Relaxed point defects in PrGaO3 (Pnma)

Each is one defect in a periodic cell, named by the atoms that it adds and removes. Nearby atoms may have rearranged, and its site needn't be the most stable one. Unless it was free, the lattice is the bulk crystal's, which may come from another functional.

One O vacancy (Ga16O47Pr16, charge +2), loosely relaxed in r2SCAN:
79
Lattice="0 0 10.9549 -5.5052 -7.7566 5.4774 5.5052 -7.7566 5.4774" pbc="T T T"
Ga 2.733 -3.866 2.744
Pr -0.198 -1.963 2.802
O 1.191 -3.566 3.927
O -1.571 -3.597 4.304
O -0.065 -5.829 5.06
Pr -2.542 -5.836 5.484
Pr 2.934 -5.788 5.491
Ga 0.017 -3.887 5.461
O 0.064 -1.944 5.883
O -3.939 -7.461 6.658
O 1.575 -7.44 6.679
O 1.571 -4.193 6.669
O 4.271 -7.517 6.973
O -1.184 -7.435 7.04
O -1.139 -4.236 7.007
O -2.652 -9.693 7.786
O 2.832 -9.698 7.893
Ga -2.611 -3.932 8.108
Ga -2.762 -7.748 8.217
Ga 2.756 -7.742 8.243
Pr 0.28 -5.839 8.153
Pr -0.187 -1.921 8.244
Pr -0.207 -9.679 8.299
O 2.736 -5.797 8.645
O -2.95 -5.752 8.677
O 1.19 -11.347 9.416
O -4.325 -8.075 9.396
O 1.191 -8.035 9.404
O 1.204 -3.558 9.41
O -1.567 -11.322 9.758
O -1.582 -8.043 9.768
O 3.96 -8.029 9.763
O -1.69 -3.559 9.769
O -0.088 -5.804 10.533
O -0.074 -13.577 10.579
Pr -2.965 -9.7 10.905
Pr 2.553 -9.68 10.877
Ga -5.493 -7.743 10.947
Ga -0.005 -7.74 10.936
Ga -0.011 -11.629 10.961
Pr 2.932 -5.853 11.031
Pr -2.539 -5.836 11.024
Ga -0.01 -3.885 10.952
O 0.086 -9.688 11.314
O 0.018 -1.949 11.344
O 1.553 -7.465 12.146
O -3.957 -7.442 12.147
O 1.561 -4.18 12.134
O 1.513 -11.953 12.256
O -1.198 -11.944 12.483
O -1.163 -7.488 12.534
O 4.303 -7.458 12.483
O -1.204 -4.182 12.501
O 2.736 -9.757 13.312
O -2.672 -9.689 13.284
Pr 0.116 -13.651 13.583
Ga -2.721 -11.623 13.679
Pr -0.228 -9.587 13.66
Ga -2.768 -7.758 13.694
Ga 2.735 -7.769 13.696
Pr 0.206 -5.795 13.654
Ga -2.762 -3.892 13.698
O -2.858 -5.824 14.074
O 2.656 -5.821 14.087
O -4.316 -8.078 14.879
O 1.198 -8.08 14.89
O -1.385 -11.246 15.178
O 3.972 -8.049 15.19
O -1.574 -8.06 15.262
O -0.046 -13.494 15.98
Pr -2.984 -9.688 16.373
Ga -5.493 -7.761 16.412
Ga 0.012 -7.764 16.428
Pr 2.682 -9.579 16.513
Ga -0.095 -11.636 16.588
O 0.2 -9.734 16.807
O 1.571 -11.918 17.543
O -1.222 -11.983 18.026
Pr 0.179 -13.614 19.177

One O vacancy (Ga16O47Pr16, charge +1, atomic moments summing to 0.5 μB), loosely relaxed in r2SCAN:
79
Lattice="0 0 10.9549 -5.5052 -7.7566 5.4774 5.5052 -7.7566 5.4774" pbc="T T T"
Ga -2.751 -3.883 2.747
Pr -0.203 -1.957 2.791
O 1.191 -3.563 3.926
O -1.566 -3.572 4.299
O -0.082 -5.819 5.061
Ga 0 -7.751 5.475
Pr -2.551 -5.818 5.509
Pr 2.95 -5.803 5.497
Ga 0.006 -3.881 5.473
O 0.075 -1.945 5.897
O -3.942 -7.449 6.661
O 1.569 -7.432 6.672
O 1.564 -4.202 6.667
O 4.296 -7.473 7
O -1.19 -7.426 7.037
O -1.177 -4.211 7.026
O -2.658 -9.692 7.788
O 2.835 -9.694 7.841
Ga -2.756 -11.625 8.212
Ga -2.757 -7.753 8.218
Ga 2.752 -7.748 8.229
Pr 0.243 -5.822 8.166
Ga -2.696 -3.903 8.173
Pr -0.203 -9.693 8.277
Pr -0.208 -1.936 8.261
O 2.706 -5.808 8.639
O -2.905 -5.787 8.666
O 1.196 -11.33 9.417
O -4.322 -8.084 9.398
O 1.187 -8.059 9.404
O 1.189 -3.559 9.4
O -1.559 -11.316 9.752
O -1.574 -8.06 9.77
O 3.95 -8.056 9.764
O -1.628 -3.56 9.778
O -0.079 -13.578 10.547
O -0.089 -5.811 10.539
Pr -2.963 -9.703 10.9
Pr 2.543 -9.688 10.894
Ga 0 -7.75 10.948
Ga -0.008 -11.633 10.955
Ga -5.495 -7.759 10.95
Pr -2.538 -5.831 11.021
Pr 2.961 -5.825 11.014
Ga -0.002 -3.883 10.953
O 0.08 -9.693 11.354
O 0.05 -1.945 11.357
O -3.942 -7.442 12.143
O 1.569 -7.446 12.137
O 1.568 -4.185 12.136
O 1.526 -11.955 12.204
O -1.197 -11.954 12.488
O -1.165 -7.464 12.528
O 4.315 -7.455 12.494
O -1.189 -4.191 12.508
O -2.662 -9.693 13.271
O 2.773 -9.721 13.301
Pr 0.155 -13.623 13.614
Ga -2.743 -11.628 13.681
Pr -0.218 -9.645 13.708
Ga -2.758 -7.759 13.694
Ga 2.743 -7.758 13.694
Pr 0.217 -5.806 13.652
O -2.844 -5.821 14.094
O 2.676 -5.815 14.089
O -4.318 -8.081 14.877
O 1.191 -8.073 14.887
O -1.493 -11.279 15.203
O 3.95 -8.065 15.217
O -1.572 -8.071 15.254
O -0.061 -13.548 15.997
Pr -2.972 -9.695 16.376
Ga -5.5 -7.759 16.417
Ga -0.022 -11.629 16.474
Pr 2.606 -9.635 16.453
O 0.131 -9.697 16.831
O 1.576 -11.929 17.59
O -1.192 -11.955 17.98
Pr 0.198 -13.582 19.136

One Pr vacancy (Ga16O48Pr15, charge -3), loosely relaxed in r2SCAN:
79
Lattice="0 0 10.9549 -5.5052 -7.7566 5.4774 5.5052 -7.7566 5.4774" pbc="T T T"
Ga -2.746 -3.877 2.757
Pr -0.211 -1.856 2.789
O 1.171 -3.566 3.899
O -1.553 -3.505 4.269
O -0.164 -5.819 5.03
Ga -0.013 -3.875 5.457
Pr -2.612 -5.816 5.59
Pr 3.052 -5.818 5.61
O 0.103 -1.931 5.895
O -3.853 -7.584 6.574
O 1.533 -7.424 6.646
O 1.53 -4.215 6.649
O 4.22 -7.565 6.928
O -1.184 -7.478 7.011
O -1.186 -4.16 7.007
O -2.677 -9.713 7.796
O 2.813 -9.693 7.831
Ga -2.828 -7.724 8.216
Ga 2.765 -7.72 8.21
Pr 0.126 -5.816 8.151
Ga 2.765 -3.918 8.209
Pr -0.232 -9.698 8.256
Pr -0.232 -1.945 8.255
O -2.621 -5.82 8.585
O 2.553 -5.82 8.62
O 1.174 -11.31 9.401
O 1.185 -8.08 9.398
O 1.187 -3.557 9.401
O -4.233 -8.166 9.476
O -1.545 -11.321 9.735
O -1.556 -8.091 9.762
O 3.938 -8.058 9.776
O -1.553 -3.547 9.758
O -0.031 -13.577 10.507
O -0.131 -5.82 10.531
Pr -2.915 -9.744 10.931
Pr 2.526 -9.692 10.913
Ga -5.465 -7.733 10.91
Pr -2.606 -5.816 10.941
Pr 3.07 -5.817 10.929
Ga 0.02 -15.482 11.002
Ga 0.02 -11.671 11.002
Ga -0.001 -7.744 10.951
Ga 0 -3.895 10.951
O 0.075 -9.667 11.374
O 0.075 -1.971 11.374
O 1.649 -11.81 12.057
O 1.592 -7.395 12.116
O 1.589 -4.245 12.12
O -3.904 -7.45 12.164
O -1.286 -11.832 12.404
O 4.326 -7.469 12.508
O -1.182 -7.431 12.512
O -1.184 -4.207 12.509
O -2.69 -9.702 13.308
O 2.828 -9.681 13.274
Pr 0.224 -5.818 13.635
Ga 2.678 -11.671 13.694
Pr -0.208 -9.784 13.742
Ga -2.746 -7.762 13.712
Ga 2.755 -7.75 13.689
Ga 2.756 -3.888 13.69
O -2.833 -5.82 14.162
O 2.681 -5.819 14.153
O -4.334 -8.086 14.874
O 1.169 -8.071 14.851
O 1.275 -11.228 14.957
O -1.562 -11.337 15.249
O -1.556 -8.133 15.227
O 3.957 -8.075 15.215
O -0.013 -13.576 16.213
Ga 0.04 -11.662 16.387
Pr -2.98 -9.709 16.39
Pr 2.59 -9.655 16.41
Ga -0.013 -7.763 16.411
O 0.103 -9.706 16.849
O 1.598 -11.946 17.645
O -1.181 -11.926 17.982
Pr 0.224 -13.574 19.065

One Pr vacancy (Ga16O48Pr15, charge -2, atomic moments summing to 0.9 μB), loosely relaxed in r2SCAN:
79
Lattice="0 0 10.9549 -5.5052 -7.7566 5.4774 5.5052 -7.7566 5.4774" pbc="T T T"
Ga -2.743 -3.88 2.752
Pr -0.199 -1.875 2.792
O 1.178 -3.568 3.91
O -1.551 -3.505 4.263
O -0.152 -5.819 5.037
Ga -5.466 -7.726 5.514
Ga -0.012 -3.876 5.46
Pr -2.599 -5.818 5.593
Pr 3.029 -5.808 5.587
O 0.096 -1.931 5.897
O -3.85 -7.588 6.576
O 1.546 -7.427 6.646
O 1.539 -4.21 6.652
O 4.235 -7.548 6.942
O -1.18 -7.482 7.011
O -1.184 -4.156 7.007
O -2.671 -9.721 7.806
O 2.826 -9.683 7.81
Ga -2.824 -7.72 8.217
Ga 2.751 -7.718 8.221
Pr 0.116 -5.817 8.155
Ga 2.756 -3.917 8.215
Pr -0.23 -9.687 8.258
Pr -0.226 -1.956 8.258
O -2.617 -5.82 8.583
O 2.555 -5.818 8.623
O 1.178 -11.307 9.392
O 1.19 -8.086 9.406
O 1.194 -3.553 9.408
O -4.236 -8.162 9.474
O -1.542 -11.337 9.743
O -1.554 -8.09 9.759
O 3.943 -8.055 9.77
O -1.552 -3.55 9.755
O -0.029 -13.575 10.523
O -0.115 -5.82 10.534
Pr -2.919 -9.734 10.922
Pr 2.533 -9.695 10.922
Ga -5.471 -7.751 10.912
Pr -2.587 -5.821 10.939
Pr 3.021 -5.817 10.94
Ga 0.034 -11.668 10.995
Ga -0.005 -7.748 10.953
Ga -0.004 -3.891 10.951
O 0.069 -9.676 11.372
O 0.067 -1.96 11.371
O 1.652 -11.807 12.055
O 1.583 -7.406 12.123
O 1.579 -4.233 12.127
O -3.917 -7.437 12.161
O -1.275 -11.848 12.413
O -1.189 -7.432 12.507
O 4.322 -7.446 12.5
O -1.192 -4.206 12.502
O -2.682 -9.709 13.292
O 2.835 -9.673 13.287
Pr 0.21 -5.82 13.637
Ga 2.68 -11.677 13.693
Pr -0.207 -9.773 13.741
Ga -2.742 -7.758 13.707
Ga 2.746 -7.745 13.692
Ga 2.749 -3.893 13.69
O 2.673 -5.819 14.146
O -2.832 -5.819 14.163
O -4.329 -8.087 14.864
O 1.172 -8.073 14.858
O 1.269 -11.238 14.952
O -1.561 -11.341 15.244
O -1.554 -8.133 15.223
O 3.958 -8.054 15.229
O -0.021 -13.577 16.178
Ga 0.032 -11.645 16.389
Pr -2.971 -9.704 16.396
Pr 2.577 -9.668 16.39
Ga -0.012 -7.763 16.414
O 0.095 -9.707 16.85
O 1.586 -11.957 17.641
O -1.186 -11.949 17.972
Pr 0.226 -13.574 19.099

One Ga vacancy (Ga15O48Pr16, charge -3), loosely relaxed in r2SCAN:
79
Lattice="0 0 10.9549 -5.5052 -7.7566 5.4774 5.5052 -7.7566 5.4774" pbc="T T T"
Pr -0.228 -1.86 2.627
O 1.146 -3.514 3.89
O -1.547 -3.527 4.256
O -0.172 -5.815 5.074
Pr -2.63 -5.887 5.522
Ga -0.011 -3.864 5.471
Ga -0.001 -0.004 5.477
Pr 3.18 -5.957 5.551
O 0.07 -1.939 5.981
O 1.583 -7.432 6.642
O 1.612 -4.247 6.597
O -3.814 -7.503 6.75
O -1.208 -4.196 7.003
O -1.104 -7.489 7.075
O 4.247 -7.478 7.187
O -2.647 -9.737 7.77
O 2.819 -9.71 7.792
Pr 0.215 -5.78 8.094
Pr -0.197 -9.732 8.212
Ga -2.695 -7.787 8.241
Ga -2.752 -3.881 8.215
Ga 2.752 -3.881 8.215
Ga 2.726 -7.742 8.273
Pr -0.277 -1.822 8.4
O -2.778 -5.832 8.644
O 2.595 -5.799 8.691
O 1.157 -3.542 9.333
O 1.218 -11.269 9.425
O -4.341 -8.12 9.391
O 1.165 -8.121 9.401
O -1.597 -3.57 9.742
O -1.559 -11.288 9.772
O -1.571 -8.136 9.793
O 3.892 -8.074 9.855
O -0.114 -5.832 10.472
O 0.018 -13.436 10.623
Pr -3.024 -9.736 10.891
Pr 2.575 -9.721 10.919
Ga -0.003 -3.937 10.928
Ga 0.003 -11.581 10.979
Ga 0 -7.76 10.954
Pr -2.574 -5.797 10.989
Pr 3.023 -5.783 11.017
O -0.017 -2.082 11.282
O 0.114 -9.687 11.436
O -3.893 -7.444 12.054
O 1.571 -7.382 12.115
O 1.559 -4.23 12.135
O 1.596 -11.948 12.167
O -1.166 -7.398 12.507
O 4.34 -7.398 12.519
O -1.218 -4.247 12.483
O -1.157 -11.977 12.575
O -2.596 -9.72 13.217
O 2.777 -9.686 13.265
Pr 0.277 -13.694 13.51
Ga -2.726 -7.777 13.635
Ga 2.695 -7.731 13.667
Pr 0.196 -5.786 13.696
Ga -2.752 -3.88 13.693
Ga 2.752 -3.881 13.693
Pr -0.216 -9.739 13.814
O -2.818 -5.807 14.115
O 2.645 -5.782 14.139
O -4.247 -8.04 14.722
O 1.104 -8.03 14.834
O 1.207 -11.324 14.905
O 3.811 -8.017 15.16
O -1.613 -11.273 15.31
O -1.583 -8.086 15.265
O -0.07 -13.58 15.929
Ga 0.009 -11.655 16.437
Pr -3.177 -9.561 16.357
Pr 2.625 -9.633 16.386
Ga -0.001 -7.759 16.431
O 0.169 -9.704 16.834
O 1.547 -11.991 17.652
O -1.147 -12.005 18.019
Pr 0.228 -13.657 19.28

One Ga vacancy (Ga15O48Pr16, charge -2, atomic moments summing to 0.9 μB), loosely relaxed in r2SCAN:
79
Lattice="0 0 10.9549 -5.5052 -7.7566 5.4774 5.5052 -7.7566 5.4774" pbc="T T T"
Pr -0.225 -1.863 2.645
O 1.156 -3.517 3.894
O -1.544 -3.525 4.254
O -0.164 -5.814 5.081
Pr -2.628 -5.875 5.526
Pr 3.164 -5.948 5.548
Ga -0.008 -3.862 5.47
Ga 0 -0.003 5.477
O 0.07 -1.936 5.974
O 1.582 -7.437 6.642
O 1.61 -4.239 6.604
O -3.818 -7.506 6.742
O -1.208 -4.188 7.005
O -1.112 -7.489 7.071
O 4.256 -7.485 7.172
O -2.646 -9.733 7.778
O 2.814 -9.711 7.792
Pr 0.215 -5.781 8.097
Pr -0.19 -9.732 8.211
Ga -2.692 -7.791 8.245
Ga -2.753 -3.881 8.215
Ga 2.752 -3.881 8.215
Ga 2.715 -7.753 8.262
Pr -0.279 -1.834 8.398
O -2.78 -5.835 8.633
O 2.606 -5.807 8.674
O 1.163 -3.544 9.347
O 1.215 -11.278 9.427
O -4.325 -8.109 9.4
O 1.17 -8.122 9.405
O -1.593 -3.58 9.742
O -1.551 -11.304 9.771
O -1.568 -8.137 9.795
O 3.907 -8.076 9.828
O -0.113 -5.834 10.472
O 0.029 -13.448 10.62
Pr -3.016 -9.738 10.905
Pr 2.575 -9.72 10.918
Ga -0.007 -3.943 10.921
Ga 0.007 -11.575 10.986
Ga -0.001 -7.759 10.954
Pr -2.575 -5.798 10.991
Pr 3.015 -5.781 11.005
O -0.027 -2.069 11.286
O 0.112 -9.684 11.435
O -3.909 -7.442 12.083
O 1.566 -7.381 12.113
O 1.551 -4.215 12.137
O 1.593 -11.938 12.165
O -1.171 -7.396 12.504
O 4.325 -7.409 12.509
O -1.214 -4.239 12.481
O -1.163 -11.973 12.56
O -2.608 -9.711 13.236
O 2.779 -9.685 13.275
Pr 0.276 -13.683 13.511
Ga -2.715 -7.764 13.647
Ga 2.691 -7.728 13.662
Pr 0.19 -5.786 13.697
Ga -2.752 -3.881 13.693
Ga 2.752 -3.882 13.693
Pr -0.215 -9.737 13.811
O -2.814 -5.806 14.116
O 2.644 -5.786 14.131
O -4.256 -8.031 14.74
O 1.11 -8.03 14.836
O 1.207 -11.331 14.904
O 3.815 -8.013 15.164
O -1.61 -11.281 15.303
O -1.583 -8.082 15.266
O -0.07 -13.583 15.936
Ga 0.007 -11.657 16.438
Pr -3.161 -9.573 16.361
Pr 2.628 -9.641 16.38
Ga 0 -7.76 16.431
O 0.163 -9.705 16.826
O 1.544 -11.992 17.654
O -1.156 -12.001 18.014
Pr 0.224 -13.653 19.262

One interstitial O atom (Ga16O49Pr16, charge -2), loosely relaxed in r2SCAN:
81
Lattice="0 0 10.9549 -5.5052 -7.7566 5.4774 5.5052 -7.7566 5.4774" pbc="T T T"
Ga -2.702 -3.824 2.701
Pr -0.068 -1.883 2.715
Ga 2.726 -3.875 2.76
O -1.286 -3.41 3.888
O 1.262 -3.549 3.98
O -0.21 -5.793 5.14
Pr -2.813 -5.978 5.447
Ga 5.457 -7.744 5.484
Pr 2.94 -5.782 5.491
Ga -0.222 -3.869 5.639
O 0.03 -1.919 5.944
O -2.14 -3.961 6.015
O 1.551 -7.422 6.609
O 1.611 -4.193 6.599
O -4.06 -7.501 6.783
O -1.251 -7.501 7.007
O 4.271 -7.376 6.986
O 2.822 -9.652 7.723
O -0.641 -4.004 7.701
O -2.715 -9.692 7.829
Ga -2.604 -3.907 8.031
Pr 0.246 -5.954 8.147
Ga 2.76 -7.767 8.178
Ga -2.756 -7.741 8.249
Ga 2.704 -3.874 8.194
Pr -0.218 -9.716 8.284
Pr -0.195 -1.868 8.36
O -2.788 -5.809 8.589
O 2.673 -5.826 8.646
O 1.246 -11.317 9.434
O 1.19 -8.097 9.364
O -4.282 -8.05 9.486
O 1.308 -3.492 9.519
O -1.51 -11.319 9.74
O 3.982 -8.025 9.72
O -1.547 -8.096 9.768
O -1.673 -3.532 9.892
O -0.051 -13.574 10.492
O -0.05 -5.819 10.489
Pr 2.62 -9.674 10.838
Pr -3.006 -9.755 10.908
Ga -0.032 -3.874 10.906
Ga 0.007 -11.633 10.983
Ga 5.491 -7.759 10.984
Ga 0.005 -7.748 10.964
Pr -2.552 -5.77 10.961
Pr 2.907 -5.772 11.01
O 0.073 -1.913 11.298
O 0.112 -9.691 11.359
O 1.574 -7.426 12.101
O -3.961 -7.426 12.183
O 1.504 -4.162 12.188
O 1.221 -12.04 12.405
O -1.227 -4.265 12.386
O -1.303 -11.962 12.458
O -1.172 -7.394 12.494
O 4.291 -7.412 12.51
O -2.664 -9.682 13.269
O 2.791 -9.683 13.278
Pr 0.106 -13.555 13.735
Pr -0.142 -9.768 13.708
Ga -2.716 -7.757 13.66
Ga 2.71 -7.745 13.667
Pr 0.108 -5.709 13.737
O -2.797 -5.792 14.057
O 2.624 -5.812 14.086
O 1.14 -8.052 14.854
O 1.188 -11.305 14.968
O -4.239 -7.988 14.961
O -1.534 -11.337 15.207
O -1.559 -8.088 15.214
O 3.914 -8.042 15.231
O -0.09 -13.561 16.113
Pr 2.484 -9.677 16.338
Ga -0.008 -11.605 16.44
Pr -2.913 -9.703 16.397
Ga -0.044 -7.739 16.413
O 0.015 -9.677 16.868
O 1.526 -11.925 17.669
O -1.236 -11.924 17.972
Pr 0.226 -13.542 19.077

One interstitial O atom (Ga16O49Pr16, charge -1, atomic moments summing to 0.9 μB), loosely relaxed in r2SCAN:
81
Lattice="0 0 10.9549 -5.5052 -7.7566 5.4774 5.5052 -7.7566 5.4774" pbc="T T T"
Pr -0.129 -1.877 2.695
O 1.259 -3.528 3.94
O -1.391 -3.351 3.942
O -0.134 -5.811 5.008
Pr -2.747 -5.91 5.441
Ga -0.016 -3.864 5.373
Ga 5.476 -7.742 5.472
Pr 2.947 -5.791 5.496
Ga -0.005 -0.009 5.48
O 0.09 -1.929 5.92
O -1.732 -3.981 6.118
O 1.547 -7.41 6.612
O 1.51 -4.223 6.636
O -4.018 -7.466 6.733
O -1.249 -7.406 6.994
O 4.286 -7.407 6.996
O 2.782 -9.648 7.716
O -2.672 -9.681 7.804
O -0.946 -4.06 7.919
Ga 2.757 -7.768 8.191
Ga -2.762 -7.729 8.234
Pr 0.264 -5.928 8.158
Ga 2.696 -3.871 8.196
Pr -0.19 -9.72 8.274
Pr -0.201 -1.874 8.29
O 2.686 -5.82 8.624
O -2.921 -5.829 8.693
O -4.3 -8.092 9.449
O 1.189 -8.076 9.365
O 1.276 -11.329 9.467
O 1.224 -3.52 9.458
O -1.515 -11.311 9.736
O -1.539 -8.085 9.746
O 3.952 -8.05 9.741
O -1.761 -3.558 10.069
O -0.055 -13.561 10.52
O -0.054 -5.825 10.519
Pr -2.964 -9.697 10.895
Pr 2.647 -9.733 10.904
Ga 0.021 -7.764 10.939
Ga -0.041 -3.871 10.929
Ga 0.013 -11.628 10.98
Pr -2.536 -5.789 11.029
Pr 2.931 -5.8 10.991
O 0.09 -1.913 11.298
O 0.115 -9.695 11.355
O 1.571 -7.429 12.116
O -3.967 -7.435 12.169
O 1.547 -4.167 12.151
O 1.387 -12.021 12.308
O -1.279 -11.939 12.46
O -1.184 -7.458 12.484
O 4.299 -7.44 12.5
O -1.165 -4.255 12.478
O -2.703 -9.691 13.267
O 2.803 -9.693 13.317
Pr 0.185 -5.809 13.631
Ga -2.713 -3.83 13.634
Pr 0.127 -13.56 13.693
Pr -0.215 -9.708 13.708
Ga -2.748 -7.753 13.669
Ga 2.724 -7.754 13.671
Ga 2.711 -11.641 13.782
O -2.819 -5.798 14.042
O 2.66 -5.806 14.086
O 1.139 -8.057 14.843
O 1.127 -11.28 14.924
O -4.273 -7.995 14.929
O -1.572 -11.328 15.216
O -1.583 -8.085 15.212
O 3.923 -8.024 15.229
O -0.103 -13.566 16.067
Ga -0.028 -11.613 16.44
Pr -2.943 -9.703 16.39
Pr 2.451 -9.617 16.358
Ga -0.053 -7.718 16.401
O -0.003 -9.665 16.859
O 1.511 -11.922 17.661
O -1.216 -11.941 17.969
Pr 0.208 -13.558 19.094
Ga -2.754 -11.623 19.159

One interstitial Pr atom (Ga16O48Pr17, charge +3), loosely relaxed in r2SCAN:
81
Lattice="0 0 10.9549 -5.5052 -7.7566 5.4774 5.5052 -7.7566 5.4774" pbc="T T T"
Pr -0.177 -1.945 2.753
O 1.145 -3.594 3.932
O -1.638 -3.46 4.346
O -0.156 -5.799 5.117
Ga -0.004 -7.734 5.47
Pr 3.032 -5.833 5.489
Pr -2.597 -5.748 5.543
Ga 0.173 -3.966 5.507
Ga -5.439 -7.704 5.563
O 0.369 -1.95 6.05
O 1.612 -7.429 6.573
O -3.953 -7.362 6.725
O 1.626 -4.293 6.713
O -1.224 -7.479 7.012
O 4.38 -7.461 7.09
O -1.129 -4.076 7.094
O -2.825 -9.699 7.817
O 2.78 -9.698 7.8
Pr -0.526 -9.7 8.07
Ga 2.787 -7.678 8.102
Ga -2.818 -7.707 8.221
Pr 0.227 -5.817 8.173
Ga -2.744 -3.909 8.347
O -2.869 -5.778 8.579
O 2.747 -5.848 8.656
Pr 0.03 -1.945 8.702
O 0.954 -11.49 9.135
O 0.953 -7.91 9.132
O -4.36 -8.055 9.409
O 1.305 -3.663 9.506
O -1.661 -11.43 9.754
O 3.875 -8.186 9.83
O -1.661 -7.969 9.757
O -1.496 -3.696 9.882
Pr 1.852 -9.698 9.991
O 0.027 -13.544 10.6
O 0.031 -5.858 10.605
Ga -0.064 -11.674 10.945
Pr -2.827 -9.699 10.934
Ga -0.065 -7.727 10.946
Ga -5.339 -7.68 10.981
Pr 2.907 -5.897 11.024
Pr -2.474 -5.811 10.972
Ga 0.066 -3.939 11.041
O -0.213 -9.7 11.168
O 0.17 -1.943 11.29
Pr 3.715 -9.706 11.803
O 1.683 -11.57 12.02
O 1.686 -7.835 12.015
O -3.88 -7.359 12.186
O 1.551 -4.279 12.205
O -1.151 -11.944 12.505
O -1.151 -7.459 12.508
O 4.38 -7.579 12.575
O -1.127 -4.182 12.567
O -2.678 -9.701 13.34
Ga -2.717 -3.966 13.585
Pr 0.155 -13.543 13.728
Ga -2.698 -11.663 13.709
Pr -0.158 -9.701 13.675
Ga -2.702 -7.741 13.71
Pr 0.157 -5.857 13.726
Ga 2.687 -3.934 13.698
Ga 2.763 -7.739 13.821
O 2.941 -9.702 13.862
O 2.641 -5.868 14.048
O -2.76 -5.8 14.13
O 1.16 -11.375 14.867
O 1.159 -8.025 14.862
O -4.204 -7.981 14.98
O -1.5 -11.335 15.204
O -1.504 -8.065 15.208
O 4.006 -7.951 15.362
O -0.157 -13.602 16.077
Pr 2.504 -9.701 16.343
Ga -0.003 -11.666 16.426
Pr -2.828 -9.702 16.372
O 0.042 -9.699 16.788
O 1.611 -11.971 17.533
O -1.226 -11.918 17.963
Pr 0.226 -13.582 19.124

One interstitial Pr atom (Ga16O48Pr17, charge +2, atomic moments summing to 0.9 μB), loosely relaxed in r2SCAN:
81
Lattice="0 0 10.9549 -5.5052 -7.7566 5.4774 5.5052 -7.7566 5.4774" pbc="T T T"
Pr -0.206 -1.945 2.774
O 1.151 -3.601 3.918
O -1.628 -3.473 4.338
O -0.157 -5.787 5.108
Ga -0.003 -7.721 5.471
Pr 3.023 -5.83 5.492
Pr -2.588 -5.742 5.546
Ga 0.151 -3.943 5.497
Ga -5.447 -7.721 5.554
O 0.386 -1.945 5.99
O 1.61 -7.419 6.583
O -3.937 -7.388 6.707
O 1.62 -4.281 6.704
O -1.212 -7.476 7.009
O 4.377 -7.476 7.089
O -1.136 -4.095 7.1
O -2.781 -9.701 7.825
O 2.753 -9.7 7.784
Pr -0.442 -9.702 8.065
Ga 2.783 -7.673 8.119
Ga -2.799 -7.723 8.217
Pr 0.227 -5.794 8.177
Ga -2.751 -3.917 8.347
O -2.857 -5.794 8.577
O 2.771 -5.831 8.649
Pr 0.052 -1.944 8.619
O 0.976 -11.57 9.161
O 0.973 -7.833 9.157
O -4.355 -8.046 9.392
O 1.294 -3.672 9.491
O -1.646 -11.429 9.761
O 3.878 -8.171 9.818
O -1.649 -7.973 9.764
O -1.508 -3.692 9.872
Pr 1.837 -9.7 9.981
O 0.003 -13.562 10.62
O 0.004 -5.84 10.621
Pr -2.817 -9.701 10.933
Ga -0.056 -11.681 10.951
Ga -5.354 -7.704 10.972
Ga -0.057 -7.721 10.951
Pr 2.918 -5.903 11.026
Pr -2.482 -5.816 10.971
Ga 0.059 -3.923 11.031
O -0.209 -9.701 11.211
O 0.157 -1.944 11.3
Pr 3.681 -9.701 11.827
O 1.662 -11.624 12.046
O 1.665 -7.779 12.042
O -3.884 -7.366 12.178
O 1.565 -4.257 12.187
O -1.153 -11.949 12.511
O -1.151 -7.454 12.514
O 4.372 -7.554 12.581
O -1.13 -4.169 12.564
O -2.678 -9.701 13.341
Ga -2.721 -3.971 13.598
Pr 0.171 -13.558 13.713
Ga -2.693 -11.658 13.709
Pr -0.143 -9.701 13.694
Ga -2.695 -7.745 13.709
Pr 0.17 -5.844 13.712
Ga 2.705 -3.921 13.695
Ga 2.755 -7.728 13.824
O 2.818 -9.701 13.88
O 2.649 -5.852 14.052
O -2.732 -5.815 14.123
O 1.146 -11.417 14.873
O 1.144 -7.984 14.869
O -4.214 -7.971 14.965
O -1.51 -11.321 15.219
O -1.513 -8.08 15.222
O 3.994 -7.954 15.353
O -0.157 -13.615 16.065
Ga -0.003 -11.679 16.426
Pr -2.854 -9.701 16.383
Pr 2.527 -9.7 16.352
O 0.073 -9.7 16.768
O 1.608 -11.983 17.541
O -1.215 -11.924 17.961
Pr 0.227 -13.606 19.13
